Relaxed surfaces of Hg5Ga6O14 (Cmc21)

Miller indices refer to the conventional cell with roughly a = 11.6 Å, b = 11.3 Å, c = 10.6 Å. A slab's termination, or an adsorbate's site, needn't be the most stable one. Unless it was free, the lattice is the bulk crystal's, which may come from another functional.

A (110) slab (12 Ga, 10 Hg and 28 O atoms), relaxed in r2SCAN with the first 18 atoms held:
50
Lattice="8.139 0 0 0 10.4819 0 0 0 23.1169" pbc="T T F"
O 6.696 6.722 9.97
Hg 4.763 5.577 10.202
O 7.379 1.798 10.638
Ga 3.049 2.874 10.615
O 2.446 9.548 11.247
O 4.384 1.797 11.339
O 6.017 9.357 11.313
Ga 2.429 7.694 11.381
Hg 0.083 5.275 11.462
Hg 0.279 0.034 11.655
Ga 6.073 2.453 11.736
O 2.484 4.116 11.804
O 4.117 7.038 11.778
O 6.055 4.307 11.87
O 1.123 7.039 12.479
Ga 5.452 8.115 12.502
Hg 3.738 0.336 12.915
O 1.805 1.481 13.147
O 0.673 6.538 7.437
O 2.553 8.885 7.449
O 4.73 6.32 7.457
Hg 6.771 6.28 7.53
Ga 3.909 7.821 8.014
Hg 2.06 5.104 8.3
Ga 1.173 8.111 8.374
O 5.063 9.081 8.684
O 3.615 4.011 9.214
O 8.116 9.191 9.156
O 0.086 4.281 9.297
Hg 3.447 10.383 9.435
O 2.451 7.243 9.544
Ga 0.417 2.594 9.593
O 1.972 1.695 9.661
Ga 6.516 8.556 9.745
Ga 1.985 3.315 13.372
O 6.529 6.936 13.456
Ga 8.084 7.835 13.524
O 6.05 2.002 13.573
Hg 5.054 5.142 13.682
O 0.276 9.522 13.82
O 4.886 9.252 13.903
O 0.385 3.95 13.96
O 3.438 3.84 14.432
Ga 7.328 2.87 14.743
Hg 6.441 10.345 14.817
Ga 4.592 2.58 15.103
Hg 1.731 1.039 15.586
O 3.771 1.079 15.66
O 7.828 1.297 15.68
O 5.948 3.644 15.668

A (110) slab with OH added as an adsorbate (12 Ga, 1 H, 10 Hg and 29 O atoms, net moment 1 μB), relaxed in r2SCAN with the first 32 atoms held:
52
Lattice="8.139 0 0 0 10.4819 0 0 0 23.1169" pbc="T T F"
O 4.73 6.32 6.207
O 0.673 6.538 6.187
O 2.553 8.885 6.199
Hg 6.771 6.28 6.28
Ga 3.909 7.821 6.764
Hg 2.06 5.104 7.05
Ga 1.173 8.111 7.124
O 5.063 9.081 7.434
O 8.116 9.191 7.906
O 3.615 4.011 7.964
O 0.086 4.281 8.047
Hg 3.447 10.383 8.185
Ga 0.417 2.594 8.343
O 2.451 7.243 8.294
O 1.972 1.695 8.411
Ga 6.516 8.556 8.495
O 6.696 6.722 8.72
Hg 4.763 5.577 8.952
O 7.379 1.798 9.388
Ga 3.049 2.874 9.365
O 2.446 9.548 9.997
O 4.384 1.797 10.089
Ga 2.429 7.694 10.131
O 6.017 9.357 10.063
Hg 0.083 5.275 10.212
Hg 0.279 0.034 10.405
Ga 6.073 2.453 10.486
O 4.117 7.038 10.528
O 2.484 4.116 10.554
O 6.055 4.307 10.62
O 1.123 7.039 11.229
Ga 5.452 8.115 11.252
Hg 3.539 0.224 11.815
O 1.883 1.553 11.845
Ga 2.106 3.376 12.161
O 6.502 6.906 12.173
O 6.135 2.029 12.356
O 0.099 9.381 12.362
Hg 5.144 5.293 12.559
O 4.915 9.295 12.64
Ga 0.084 7.549 12.652
O 0.561 3.961 12.916
O 3.633 3.878 13.132
Hg 6.544 10.34 13.442
Ga 7.437 2.869 13.542
Ga 4.726 2.593 13.855
O 0.578 7.115 14.306
Hg 1.834 1.057 14.4
O 7.934 1.209 14.366
H 0.608 6.157 14.408
O 3.853 1.139 14.473
O 6.084 3.575 14.528

A (110) slab (12 Ga, 10 Hg and 28 O atoms), relaxed in r2SCAN with the first 32 atoms held:
50
Lattice="8.139 0 0 0 10.4819 0 0 0 23.1169" pbc="T T F"
O 4.73 6.32 6.207
O 0.673 6.538 6.187
O 2.553 8.885 6.199
Hg 6.771 6.28 6.28
Ga 3.909 7.821 6.764
Hg 2.06 5.104 7.05
Ga 1.173 8.111 7.124
O 5.063 9.081 7.434
O 8.116 9.191 7.906
O 3.615 4.011 7.964
O 0.086 4.281 8.047
Hg 3.447 10.383 8.185
Ga 0.417 2.594 8.343
O 2.451 7.243 8.294
O 1.972 1.695 8.411
Ga 6.516 8.556 8.495
O 6.696 6.722 8.72
Hg 4.763 5.577 8.952
O 7.379 1.798 9.388
Ga 3.049 2.874 9.365
O 2.446 9.548 9.997
O 4.384 1.797 10.089
Ga 2.429 7.694 10.131
O 6.017 9.357 10.063
Hg 0.083 5.275 10.212
Hg 0.279 0.034 10.405
Ga 6.073 2.453 10.486
O 4.117 7.038 10.528
O 2.484 4.116 10.554
O 6.055 4.307 10.62
O 1.123 7.039 11.229
Ga 5.452 8.115 11.252
O 1.827 1.535 11.813
Hg 3.484 0.224 11.861
Ga 1.999 3.355 12.128
O 6.524 6.97 12.237
O 6.04 2.039 12.349
Ga 8.089 7.848 12.269
Hg 5.036 5.145 12.396
O 4.855 9.277 12.634
O 0.291 9.534 12.581
O 0.394 3.975 12.708
O 3.425 3.872 13.211
Ga 7.318 2.923 13.491
Hg 6.447 10.389 13.493
Ga 4.591 2.624 13.884
Hg 1.718 1.153 14.424
O 7.829 1.349 14.422
O 5.947 3.702 14.425
O 3.742 1.175 14.538

A (110) slab (12 Ga, 10 Hg and 28 O atoms), relaxed in HSE06+D4 with the first 32 atoms held:
50
Lattice="8.139 0 0 0 10.4819 0 0 0 23.1169" pbc="T T F"
O 4.73 6.32 6.207
O 0.673 6.538 6.187
O 2.553 8.885 6.199
Hg 6.771 6.28 6.28
Ga 3.909 7.821 6.764
Hg 2.06 5.104 7.05
Ga 1.173 8.111 7.124
O 5.063 9.081 7.434
O 8.116 9.191 7.906
O 3.615 4.011 7.964
O 0.086 4.281 8.047
Hg 3.447 10.383 8.185
Ga 0.417 2.594 8.343
O 2.451 7.243 8.294
O 1.972 1.695 8.411
Ga 6.516 8.556 8.495
O 6.696 6.722 8.72
Hg 4.763 5.577 8.952
O 7.379 1.798 9.388
Ga 3.049 2.874 9.365
O 2.446 9.548 9.997
O 4.384 1.797 10.089
Ga 2.429 7.694 10.131
O 6.017 9.357 10.063
Hg 0.083 5.275 10.212
Hg 0.279 0.034 10.405
Ga 6.073 2.453 10.486
O 4.117 7.038 10.528
O 2.484 4.116 10.554
O 6.055 4.307 10.62
O 1.123 7.039 11.229
Ga 5.452 8.115 11.252
Hg 3.499 0.225 11.824
O 1.85 1.529 11.798
Ga 2 3.341 12.113
O 6.514 6.962 12.225
Ga 8.07 7.842 12.238
O 6.031 2.044 12.34
Hg 4.984 5.143 12.332
O 0.24 9.537 12.505
O 4.869 9.302 12.613
O 0.389 3.956 12.668
O 3.43 3.883 13.181
Ga 7.308 2.93 13.471
Hg 6.444 10.402 13.479
Ga 4.591 2.638 13.863
Hg 1.713 1.161 14.4
O 7.835 1.344 14.372
O 5.948 3.697 14.411
O 3.722 1.199 14.499

A (110) slab with OH added as an adsorbate (12 Ga, 1 H, 10 Hg and 29 O atoms, net moment 1 μB), relaxed in HSE06+D4 with the first 32 atoms held:
52
Lattice="8.139 0 0 0 10.4819 0 0 0 23.1169" pbc="T T F"
O 4.73 6.32 6.207
O 0.673 6.538 6.187
O 2.553 8.885 6.199
Hg 6.771 6.28 6.28
Ga 3.909 7.821 6.764
Hg 2.06 5.104 7.05
Ga 1.173 8.111 7.124
O 5.063 9.081 7.434
O 8.116 9.191 7.906
O 3.615 4.011 7.964
O 0.086 4.281 8.047
Hg 3.447 10.383 8.185
Ga 0.417 2.594 8.343
O 2.451 7.243 8.294
O 1.972 1.695 8.411
Ga 6.516 8.556 8.495
O 6.696 6.722 8.72
Hg 4.763 5.577 8.952
O 7.379 1.798 9.388
Ga 3.049 2.874 9.365
O 2.446 9.548 9.997
O 4.384 1.797 10.089
Ga 2.429 7.694 10.131
O 6.017 9.357 10.063
Hg 0.083 5.275 10.212
Hg 0.279 0.034 10.405
Ga 6.073 2.453 10.486
O 4.117 7.038 10.528
O 2.484 4.116 10.554
O 6.055 4.307 10.62
O 1.123 7.039 11.229
Ga 5.452 8.115 11.252
Hg 3.593 0.233 11.714
O 1.867 1.513 11.811
Ga 2.083 3.334 12.133
O 6.469 6.879 12.173
O 6.126 1.99 12.333
O 0.076 9.304 12.364
Hg 5.076 5.257 12.462
O 4.949 9.3 12.638
Ga 0.049 7.433 12.655
O 0.545 3.9 12.907
O 3.613 3.841 13.1
Hg 6.528 10.309 13.446
Ga 7.417 2.814 13.52
Ga 4.708 2.569 13.824
Hg 1.832 0.969 14.318
O 7.935 1.117 14.288
O 0.575 7.052 14.305
O 3.836 1.091 14.377
H 0.618 6.102 14.444
O 6.079 3.484 14.536
